Relaxed structures: Fm-3m Li2Te(110) on P-4m2 HgCdTe2(100) [zincblende (110)]

1 cell of Li2Te(110) on 1 of HgCdTe2(100), with [1-10] along [010]; the film is strained by +1.1% and +0.5% in the plane and −0.4% along its normal. The learned potential PET-MAD placed the film on the substrate, for up to three pairs of terminations. DFT then relaxed up to 6 Å on each side of the interface, with the rest of the substrate held and the rest of the film rigid, and the same atoms of each slab alone.

The interface (5 Cd, 5 Hg, 16 Li and 18 Te atoms), relaxed in r2SCAN+rVV10:
44
Lattice="4.6089 0 0 0 6.5552 0 0 0 53.76" pbc="T T F"
Te 2.302 4.779 7.304
Hg 4.608 6.106 8.103
Cd 2.307 3.359 9.745
Te 0.002 1.704 9.847
Hg 0 0 12.127
Te 2.304 4.909 12.127
Te 0 1.646 14.431
Cd 2.304 3.278 14.431
Hg 0 0 16.736
Te 2.304 4.909 16.736
Te 0 1.646 19.04
Cd 2.304 3.278 19.04
Hg 0 0 21.345
Te 2.304 4.909 21.345
Te 0 1.646 23.649
Cd 2.304 3.278 23.649
Te 2.308 4.893 25.946
Hg 0.004 6.517 25.911
Cd 2.303 3.155 28.165
Te 4.608 1.528 28.289
Li 4.605 6.339 30.454
Te 2.301 4.708 30.59
Li 4.607 3.127 30.674
Te 4.605 1.383 32.826
Li 2.3 3.025 32.84
Li 2.301 6.346 32.869
Li 4.604 3.029 35.118
Te 2.3 4.668 35.118
Li 4.604 6.307 35.118
Te 4.604 1.391 37.402
Li 2.3 3.029 37.402
Li 2.3 6.307 37.402
Li 4.604 3.029 39.687
Te 2.3 4.668 39.687
Li 4.604 6.307 39.687
Te 4.604 1.391 41.971
Li 2.3 3.029 41.971
Li 2.3 6.307 41.971
Li 4.607 3.01 44.248
Li 4.603 6.325 44.248
Te 2.302 4.668 44.272
Li 2.307 2.816 46.332
Li 2.308 6.517 46.334
Te 0.003 1.39 46.499

The strained slab of Fm-3m Li2Te(110) alone (16 Li and 8 Te atoms), relaxed in r2SCAN+rVV10:
24
Lattice="4.6089 0 0 0 6.5552 0 0 0 30.24" pbc="T T F"
Te 2.3 4.666 7.163
Li 0.003 3.242 7.347
Li 4.605 6.099 7.336
Te 4.602 1.389 9.394
Li 2.302 3.045 9.416
Li 2.298 6.287 9.409
Li 4.601 3.03 11.696
Te 2.296 4.669 11.696
Li 4.601 6.308 11.696
Te 4.601 1.392 13.98
Li 2.296 3.03 13.98
Li 2.296 6.308 13.98
Li 4.601 3.03 16.265
Te 2.296 4.669 16.265
Li 4.601 6.308 16.265
Te 4.601 1.392 18.549
Li 2.296 3.03 18.549
Li 2.296 6.308 18.549
Li 4.604 3.011 20.826
Li 4.599 6.327 20.826
Te 2.299 4.669 20.85
Li 2.303 2.817 22.91
Li 2.305 6.518 22.912
Te 0 1.391 23.077

The interface (5 Cd, 5 Hg, 16 Li and 18 Te atoms), relaxed in r2SCAN+rVV10:
44
Lattice="4.6089 0 0 0 6.5552 0 0 0 53.76" pbc="T T F"
Te 0.003 1.51 7.29
Cd 2.307 2.846 8.111
Hg 0.003 0.12 9.713
Te 2.305 4.975 9.882
Te 0 1.646 12.136
Cd 2.304 3.278 12.136
Hg 0 0 14.44
Te 2.304 4.909 14.44
Te 0 1.646 16.744
Cd 2.304 3.278 16.744
Hg 0 0 19.049
Te 2.304 4.909 19.049
Te 0 1.646 21.353
Cd 2.304 3.278 21.353
Hg 0 0 23.658
Te 2.304 4.909 23.658
Te 4.586 1.645 25.948
Cd 2.281 3.268 25.949
Hg 4.578 6.437 28.144
Te 2.272 4.804 28.309
Li 2.24 3.09 30.505
Te 4.546 1.484 30.594
Li 2.241 6.461 30.666
Te 2.235 4.722 32.834
Li 4.54 6.363 32.843
Li 4.54 3.131 32.883
Te 4.537 1.449 35.125
Li 2.233 3.088 35.125
Li 2.233 6.365 35.125
Li 4.537 3.088 37.41
Te 2.233 4.727 37.41
Li 4.537 6.365 37.41
Te 4.537 1.449 39.694
Li 2.233 3.088 39.694
Li 2.233 6.365 39.694
Li 4.537 3.088 41.979
Te 2.233 4.727 41.979
Li 4.537 6.365 41.979
Te 4.54 1.449 44.28
Li 2.231 3.106 44.255
Li 2.236 6.346 44.256
Li 4.546 3.298 46.342
Li 4.544 6.152 46.34
Te 2.241 4.726 46.507
